Relaxed structures from a DFT study of the ligand transfer O* + Hhfac → O-H* + hfac*, which hands hfac to a top Mo atom (originally bonded to 6 O) on bare α-MoO3(010)

They can include metastable forms and reference structures, such as a clean host or a free molecule. Learned potentials proposed many of the starting structures, and made any amorphous part.

A slab (C5F6H2Mo18O56), relaxed in r2SCAN+rVV10 with the first 27 atoms held:
87
Lattice="11.0355 0 0 0 11.7096 0 0 0 22.5" pbc="T T F"
O 2.753 3.767 6
O 6.432 3.767 6
O 10.111 3.767 6
O 2.753 7.671 6
O 6.432 7.671 6
O 10.111 7.671 6
O 2.753 11.574 6
O 6.432 11.574 6
O 10.111 11.574 6
Mo 2.754 3.602 7.657
Mo 6.432 3.602 7.657
Mo 10.111 3.602 7.657
Mo 2.754 7.505 7.657
Mo 6.432 7.505 7.657
Mo 10.111 7.505 7.657
Mo 2.754 11.409 7.657
Mo 6.432 11.409 7.657
Mo 10.111 11.409 7.657
O 2.754 1.868 7.876
O 6.432 1.868 7.876
O 10.111 1.868 7.876
O 2.754 5.771 7.876
O 6.432 5.771 7.876
O 10.111 5.771 7.876
O 2.754 9.674 7.876
O 6.432 9.674 7.876
O 10.111 9.674 7.876
O 0.913 3.892 8.181
O 4.594 3.886 8.185
O 8.27 3.894 8.185
O 0.914 7.803 8.177
O 4.593 7.799 8.173
O 8.272 7.798 8.179
O 0.916 11.704 8.187
O 4.59 11.708 8.186
O 8.273 11.702 8.174
O 2.752 3.89 10.023
O 2.75 7.791 10.034
O 6.436 7.787 10.039
O 10.11 7.793 10.041
O 6.439 11.702 10.02
O 10.111 11.7 10.039
O 6.425 3.889 10.069
O 10.113 3.89 10.055
O 2.752 11.697 10.06
O 0.916 2.018 10.339
O 8.274 2.021 10.313
O 0.913 5.925 10.267
O 4.593 5.922 10.255
O 8.273 5.913 10.314
O 0.913 9.821 10.314
O 4.595 9.808 10.269
O 8.271 9.822 10.308
O 4.592 2.017 10.403
Mo 0.915 4.198 10.548
Mo 4.593 8.081 10.546
Mo 0.914 0.281 10.569
Mo 4.601 0.268 10.566
Mo 8.271 0.284 10.56
Mo 4.583 4.197 10.561
Mo 8.269 4.181 10.577
Mo 0.914 8.086 10.556
Mo 8.271 8.088 10.561
O 4.666 0.007 12.205
O 0.879 0.114 12.229
O 8.262 0.133 12.218
O 8.274 4.043 12.236
O 0.955 4.097 12.213
O 4.519 4.137 12.226
O 0.918 7.921 12.215
O 4.588 7.941 12.207
O 8.271 7.942 12.22
O 2.934 1.711 13.631
F 5.579 2.149 13.834
H 1.305 1.779 13.856
O 0.542 2.245 14.314
C 3.303 2.566 14.442
C 4.803 2.642 14.797
F 10.208 4.556 14.85
C 1.077 3.198 15.028
F 5.191 3.896 15.063
C 2.415 3.426 15.154
C 0.032 4.04 15.737
H 2.784 4.215 15.79
F 5.002 1.907 15.907
F 0.594 5.047 16.413
F 10.373 3.29 16.601

A slab (C5F6H2Mo18O56), relaxed in r2SCAN+rVV10 with the first 27 atoms held:
87
Lattice="11.0355 0 0 0 11.7096 0 0 0 22.5" pbc="T T F"
O 2.753 3.767 6
O 6.432 3.767 6
O 10.111 3.767 6
O 2.753 7.671 6
O 6.432 7.671 6
O 10.111 7.671 6
O 2.753 11.574 6
O 6.432 11.574 6
O 10.111 11.574 6
Mo 2.754 3.602 7.657
Mo 6.432 3.602 7.657
Mo 10.111 3.602 7.657
Mo 2.754 7.505 7.657
Mo 6.432 7.505 7.657
Mo 10.111 7.505 7.657
Mo 2.754 11.409 7.657
Mo 6.432 11.409 7.657
Mo 10.111 11.409 7.657
O 2.754 1.868 7.876
O 6.432 1.868 7.876
O 10.111 1.868 7.876
O 2.754 5.771 7.876
O 6.432 5.771 7.876
O 10.111 5.771 7.876
O 2.754 9.674 7.876
O 6.432 9.674 7.876
O 10.111 9.674 7.876
O 0.916 3.888 8.184
O 4.591 3.894 8.185
O 8.269 3.894 8.18
O 0.914 7.799 8.175
O 4.593 7.798 8.18
O 8.271 7.802 8.179
O 0.913 11.706 8.185
O 4.595 11.702 8.176
O 8.273 11.703 8.184
O 10.109 3.89 10.019
O 2.757 7.787 10.042
O 6.432 7.794 10.042
O 10.107 7.792 10.037
O 2.76 11.7 10.021
O 6.433 11.7 10.045
O 2.746 3.89 10.072
O 6.433 3.89 10.052
O 10.11 11.696 10.058
O 4.594 2.02 10.315
O 8.274 2.018 10.318
O 0.913 5.921 10.27
O 4.594 5.914 10.315
O 8.269 5.923 10.281
O 0.916 9.809 10.279
O 4.593 9.822 10.308
O 8.27 9.825 10.319
O 0.912 2.017 10.383
Mo 8.271 4.193 10.546
Mo 0.923 0.269 10.564
Mo 4.593 0.283 10.56
Mo 8.273 0.284 10.57
Mo 0.902 4.193 10.562
Mo 4.59 4.181 10.578
Mo 0.914 8.081 10.551
Mo 4.593 8.088 10.562
Mo 8.271 8.09 10.558
O 0.98 0.031 12.206
O 4.581 0.131 12.219
O 8.256 0.14 12.232
O 4.599 4.044 12.237
O 0.832 4.11 12.226
O 8.309 4.071 12.209
O 0.909 7.938 12.212
O 4.594 7.942 12.221
O 8.275 7.926 12.216
F 1.999 2.158 13.857
O 10.393 1.586 13.957
H 8.803 1.756 14.14
O 8.039 2.318 14.488
C 10.795 2.587 14.563
F 6.613 4.599 14.674
C 1.273 2.695 14.837
C 8.592 3.376 15.015
F 1.666 3.963 15.014
C 9.938 3.592 15.097
C 7.573 4.354 15.571
H 10.328 4.484 15.559
F 8.146 5.515 15.904
F 1.544 2.02 15.968
F 6.996 3.845 16.669

A slab (C5F6H2Mo18O56), relaxed in r2SCAN+rVV10 with the first 27 atoms held:
87
Lattice="11.0355 0 0 0 11.7096 0 0 0 22.5" pbc="T T F"
O 2.753 3.767 6
O 6.432 3.767 6
O 10.111 3.767 6
O 2.753 7.671 6
O 6.432 7.671 6
O 10.111 7.671 6
O 2.753 11.574 6
O 6.432 11.574 6
O 10.111 11.574 6
Mo 2.754 3.602 7.657
Mo 6.432 3.602 7.657
Mo 10.111 3.602 7.657
Mo 2.754 7.505 7.657
Mo 6.432 7.505 7.657
Mo 10.111 7.505 7.657
Mo 2.754 11.409 7.657
Mo 6.432 11.409 7.657
Mo 10.111 11.409 7.657
O 2.754 1.868 7.876
O 6.432 1.868 7.876
O 10.111 1.868 7.876
O 2.754 5.771 7.876
O 6.432 5.771 7.876
O 10.111 5.771 7.876
O 2.754 9.674 7.876
O 6.432 9.674 7.876
O 10.111 9.674 7.876
O 0.915 3.895 8.18
O 4.593 3.894 8.183
O 8.271 3.895 8.181
O 0.915 7.8 8.182
O 4.592 7.797 8.179
O 8.271 7.799 8.178
O 0.916 11.699 8.184
O 4.592 11.706 8.185
O 8.272 11.702 8.178
O 2.757 3.889 10.046
O 6.43 3.89 10.047
O 10.11 3.888 10.044
O 6.433 7.793 10.038
O 10.107 7.794 10.035
O 6.436 11.697 10.025
O 10.111 11.697 10.042
O 2.754 7.793 10.06
O 2.753 11.696 10.055
O 0.915 2.013 10.296
O 4.594 2.012 10.334
O 8.271 2.015 10.308
O 0.914 5.915 10.304
O 4.594 5.926 10.321
O 8.271 5.919 10.311
O 0.913 9.823 10.336
O 4.594 9.822 10.269
O 8.27 9.824 10.304
Mo 4.6 0.274 10.55
Mo 0.912 0.281 10.563
Mo 8.271 0.281 10.557
Mo 0.915 4.182 10.561
Mo 4.593 4.19 10.57
Mo 8.271 4.185 10.564
Mo 0.909 8.084 10.571
Mo 4.594 8.095 10.559
Mo 8.271 8.089 10.559
O 4.642 0.082 12.207
O 8.259 0.131 12.216
O 0.893 0.159 12.227
O 0.912 4.035 12.22
O 4.591 4.046 12.228
O 8.272 4.037 12.223
O 0.868 7.909 12.224
O 8.27 7.946 12.219
O 4.623 7.992 12.222
O 2.404 9.906 13.963
H 2.393 11.549 13.993
O 2.834 0.677 14.331
F 2.938 7.353 14.442
F 5.199 2.128 14.562
C 3.332 9.683 14.746
C 3.843 0.286 15.063
F 4.905 7.939 15.153
C 3.595 8.229 15.19
C 4.154 10.695 15.327
C 4.661 1.452 15.586
H 4.99 10.446 15.961
F 3.892 2.296 16.281
F 5.653 1.036 16.379
F 3.185 8.088 16.465

A slab (C5F6H2Mo18O56), relaxed in r2SCAN+rVV10 with the first 27 atoms held:
87
Lattice="11.0355 0 0 0 11.7096 0 0 0 22.5" pbc="T T F"
O 2.753 3.767 6
O 6.432 3.767 6
O 10.111 3.767 6
O 2.753 7.671 6
O 6.432 7.671 6
O 10.111 7.671 6
O 2.753 11.574 6
O 6.432 11.574 6
O 10.111 11.574 6
Mo 2.754 3.602 7.657
Mo 6.432 3.602 7.657
Mo 10.111 3.602 7.657
Mo 2.754 7.505 7.657
Mo 6.432 7.505 7.657
Mo 10.111 7.505 7.657
Mo 2.754 11.409 7.657
Mo 6.432 11.409 7.657
Mo 10.111 11.409 7.657
O 2.754 1.868 7.876
O 6.432 1.868 7.876
O 10.111 1.868 7.876
O 2.754 5.771 7.876
O 6.432 5.771 7.876
O 10.111 5.771 7.876
O 2.754 9.674 7.876
O 6.432 9.674 7.876
O 10.111 9.674 7.876
O 0.895 11.672 8.053
O 4.601 0.003 8.158
O 0.912 3.888 8.208
O 4.595 3.89 8.186
O 8.276 3.894 8.191
O 0.914 7.799 8.201
O 4.596 7.781 8.183
O 8.278 7.792 8.204
O 8.266 11.705 8.235
O 2.742 3.921 10.036
O 2.765 11.587 9.996
O 6.355 11.668 9.96
O 6.443 3.913 10.062
O 10.125 3.856 10.072
O 2.747 7.731 10.055
O 6.447 7.749 10.06
O 10.148 7.884 10.077
H 1.912 10.49 10.227
O 10.043 0.027 10.267
O 4.551 2.034 10.338
O 8.198 2.025 10.346
O 0.887 5.946 10.275
O 4.599 5.885 10.303
O 8.341 5.92 10.302
O 4.597 9.743 10.281
O 8.24 9.822 10.343
O 0.961 2.008 10.447
Mo 4.465 0.27 10.511
Mo 0.927 4.206 10.543
O 1.151 9.813 10.487
Mo 8.088 0.29 10.586
Mo 4.599 4.145 10.578
Mo 8.278 4.187 10.575
Mo 0.929 8.011 10.588
Mo 4.598 8.029 10.573
Mo 8.258 8.09 10.57
Mo 0.221 0.796 11.464
O 4.55 0.003 12.162
O 7.911 0.117 12.236
O 4.587 4.042 12.241
O 0.968 4.104 12.209
O 8.263 4.071 12.237
O 0.914 7.784 12.238
O 4.584 7.912 12.239
O 8.257 7.913 12.228
O 10.324 1.722 12.485
O 1.828 0.664 12.692
O 10.718 10.765 12.694
C 1.874 0.352 13.932
C 10.97 10.635 13.917
F 3.653 1.915 14.05
F 10.293 8.41 14.357
F 8.77 9.951 14.391
C 0.97 11.275 14.61
C 3.069 0.93 14.713
C 10.037 9.676 14.685
F 3.964 11.683 14.972
H 1.103 11.102 15.666
F 2.629 1.408 15.889
F 10.202 9.808 16.009

A slab (C5F6H2Mo18O56), relaxed in r2SCAN+rVV10 with the first 27 atoms held:
87
Lattice="11.0355 0 0 0 11.7096 0 0 0 22.5" pbc="T T F"
O 2.753 3.767 6
O 6.432 3.767 6
O 10.111 3.767 6
O 2.753 7.671 6
O 6.432 7.671 6
O 10.111 7.671 6
O 2.753 11.574 6
O 6.432 11.574 6
O 10.111 11.574 6
Mo 2.754 3.602 7.657
Mo 6.432 3.602 7.657
Mo 10.111 3.602 7.657
Mo 2.754 7.505 7.657
Mo 6.432 7.505 7.657
Mo 10.111 7.505 7.657
Mo 2.754 11.409 7.657
Mo 6.432 11.409 7.657
Mo 10.111 11.409 7.657
O 2.754 1.868 7.876
O 6.432 1.868 7.876
O 10.111 1.868 7.876
O 2.754 5.771 7.876
O 6.432 5.771 7.876
O 10.111 5.771 7.876
O 2.754 9.674 7.876
O 6.432 9.674 7.876
O 10.111 9.674 7.876
O 0.914 3.894 8.177
O 4.594 3.896 8.177
O 8.272 3.9 8.186
O 0.914 7.799 8.181
O 4.593 7.798 8.182
O 8.271 7.796 8.184
O 0.914 11.7 8.182
O 4.591 11.701 8.18
O 8.272 11.699 8.18
O 2.758 3.89 10.035
O 6.432 3.89 10.03
O 10.112 3.891 10.049
O 2.754 7.795 10.048
O 6.43 11.695 10.035
O 10.11 11.696 10.049
O 6.433 7.794 10.05
O 10.108 7.794 10.056
O 2.751 11.697 10.055
O 0.913 2.016 10.311
O 4.595 2.014 10.306
O 8.271 2.011 10.265
O 0.915 5.923 10.303
O 4.594 5.919 10.313
O 8.27 5.915 10.344
O 0.914 9.824 10.324
O 4.593 9.824 10.312
O 8.27 9.826 10.318
Mo 8.266 0.284 10.548
Mo 0.911 0.284 10.572
Mo 4.591 0.281 10.565
Mo 0.921 4.189 10.56
Mo 4.595 4.185 10.558
Mo 8.271 4.176 10.551
Mo 0.914 8.088 10.571
Mo 4.593 8.09 10.567
Mo 8.271 8.091 10.576
O 4.603 0.141 12.225
O 0.904 0.151 12.234
O 8.245 0.174 12.212
O 0.957 4.05 12.216
O 4.604 4.03 12.217
O 8.251 3.969 12.207
O 0.919 7.937 12.229
O 4.593 7.945 12.226
O 8.266 7.952 12.235
F 9.987 5.24 14.083
O 10.708 2.649 14.526
H 10.53 1.087 14.582
F 7.917 10.306 14.588
O 9.925 0.282 14.725
C 9.557 3.013 14.801
F 6.466 0.177 14.899
C 8.745 0.781 14.957
C 8.468 2.12 15.006
C 9.336 4.526 15.004
F 8.04 4.862 14.964
H 7.469 2.474 15.202
C 7.681 11.441 15.242
F 9.813 4.872 16.21
F 7.663 11.166 16.557

A slab (C5F6H2Mo18O56), relaxed in r2SCAN+rVV10 with the first 27 atoms held:
87
Lattice="11.0355 0 0 0 11.7096 0 0 0 22.5" pbc="T T F"
O 2.753 3.767 6
O 6.432 3.767 6
O 10.111 3.767 6
O 2.753 7.671 6
O 6.432 7.671 6
O 10.111 7.671 6
O 2.753 11.574 6
O 6.432 11.574 6
O 10.111 11.574 6
Mo 2.754 3.602 7.657
Mo 6.432 3.602 7.657
Mo 10.111 3.602 7.657
Mo 2.754 7.505 7.657
Mo 6.432 7.505 7.657
Mo 10.111 7.505 7.657
Mo 2.754 11.409 7.657
Mo 6.432 11.409 7.657
Mo 10.111 11.409 7.657
O 2.754 1.868 7.876
O 6.432 1.868 7.876
O 10.111 1.868 7.876
O 2.754 5.771 7.876
O 6.432 5.771 7.876
O 10.111 5.771 7.876
O 2.754 9.674 7.876
O 6.432 9.674 7.876
O 10.111 9.674 7.876
O 0.913 3.892 8.18
O 4.593 3.896 8.177
O 8.273 3.899 8.183
O 0.915 7.799 8.178
O 4.593 7.799 8.181
O 8.271 7.798 8.182
O 0.913 11.704 8.188
O 4.592 11.701 8.176
O 8.273 11.699 8.181
O 2.757 3.89 10.035
O 6.43 3.889 10.027
O 2.755 7.792 10.045
O 6.434 7.794 10.045
O 10.108 7.793 10.04
O 2.754 11.696 10.037
O 6.428 11.695 10.028
O 10.112 3.888 10.055
O 10.11 11.697 10.059
O 0.917 2.014 10.332
O 4.593 2.013 10.304
O 8.27 2.013 10.268
O 0.912 5.922 10.292
O 4.595 5.92 10.311
O 8.271 5.914 10.331
O 0.914 9.818 10.301
O 4.593 9.822 10.307
O 8.27 9.827 10.322
Mo 0.917 0.278 10.561
Mo 4.592 0.28 10.558
Mo 8.264 0.286 10.55
Mo 0.92 4.19 10.565
Mo 4.594 4.185 10.556
Mo 8.27 4.177 10.554
Mo 0.914 8.084 10.561
Mo 4.594 8.088 10.563
Mo 8.273 8.09 10.567
O 0.944 0.104 12.22
O 4.601 0.135 12.218
O 8.217 0.178 12.214
O 4.601 4.031 12.215
O 8.237 3.986 12.21
O 0.958 4.073 12.223
O 0.912 7.941 12.22
O 4.595 7.945 12.223
O 8.277 7.938 12.225
O 10.441 1.992 13.922
H 10.454 0.34 13.955
O 10.018 11.215 14.303
F 9.938 4.544 14.438
F 7.645 9.78 14.58
C 9.533 2.214 14.728
C 9.025 11.611 15.055
C 9.281 3.666 15.183
F 7.973 3.964 15.157
C 8.722 1.202 15.326
C 8.212 10.448 15.594
H 7.902 1.452 15.979
F 8.992 9.596 16.266
F 7.242 10.868 16.412
F 9.7 3.797 16.457

A slab (C5F6H2Mo18O56), relaxed in r2SCAN+rVV10 with the first 27 atoms held:
87
Lattice="11.0355 0 0 0 11.7096 0 0 0 22.5" pbc="T T F"
O 2.753 3.767 6
O 6.432 3.767 6
O 10.111 3.767 6
O 2.753 7.671 6
O 6.432 7.671 6
O 10.111 7.671 6
O 2.753 11.574 6
O 6.432 11.574 6
O 10.111 11.574 6
Mo 2.754 3.602 7.657
Mo 6.432 3.602 7.657
Mo 10.111 3.602 7.657
Mo 2.754 7.505 7.657
Mo 6.432 7.505 7.657
Mo 10.111 7.505 7.657
Mo 2.754 11.409 7.657
Mo 6.432 11.409 7.657
Mo 10.111 11.409 7.657
O 2.754 1.868 7.876
O 6.432 1.868 7.876
O 10.111 1.868 7.876
O 2.754 5.771 7.876
O 6.432 5.771 7.876
O 10.111 5.771 7.876
O 2.754 9.674 7.876
O 6.432 9.674 7.876
O 10.111 9.674 7.876
O 0.911 3.893 8.183
O 4.592 3.895 8.171
O 8.274 3.899 8.186
O 0.914 7.797 8.178
O 4.593 7.799 8.181
O 8.271 7.798 8.182
O 0.914 11.704 8.19
O 4.592 11.7 8.178
O 8.273 11.699 8.179
O 2.756 3.89 10.027
O 6.425 3.889 10.011
O 2.755 7.794 10.048
O 6.433 7.798 10.049
O 2.752 11.694 10.04
O 6.433 11.696 10.048
O 10.115 11.695 10.047
O 10.111 3.89 10.069
O 10.109 7.795 10.054
O 0.915 2.002 10.325
O 4.591 2.01 10.301
O 8.272 2.009 10.272
O 0.914 5.927 10.323
O 4.594 5.922 10.314
O 8.268 5.922 10.332
O 0.915 9.819 10.293
O 4.592 9.824 10.31
O 8.273 9.831 10.315
Mo 8.261 4.184 10.546
Mo 0.919 0.269 10.553
Mo 4.595 0.278 10.563
Mo 8.272 0.283 10.559
Mo 0.92 4.191 10.569
Mo 4.592 4.186 10.553
Mo 0.915 8.086 10.572
Mo 4.593 8.088 10.568
Mo 8.271 8.094 10.574
O 0.925 0.101 12.223
O 4.588 0.141 12.224
O 8.274 0.177 12.224
O 0.986 4.032 12.22
O 4.599 4.024 12.21
O 8.178 3.989 12.198
O 4.593 7.948 12.226
O 0.92 7.969 12.231
O 8.269 7.962 12.233
H 0.139 0.974 13.795
O 10.772 1.812 14.083
O 10.001 4.486 14.371
F 10.011 11.014 14.355
F 7.888 6.065 14.598
F 6.636 4.302 14.737
C 9.67 1.598 14.785
C 9.011 3.973 14.839
C 9.432 0.161 15.224
C 8.816 2.572 15.16
C 7.783 4.868 15.163
F 8.141 11.568 15.315
H 7.926 2.28 15.699
F 9.998 11.652 16.422
F 7.676 5.033 16.495
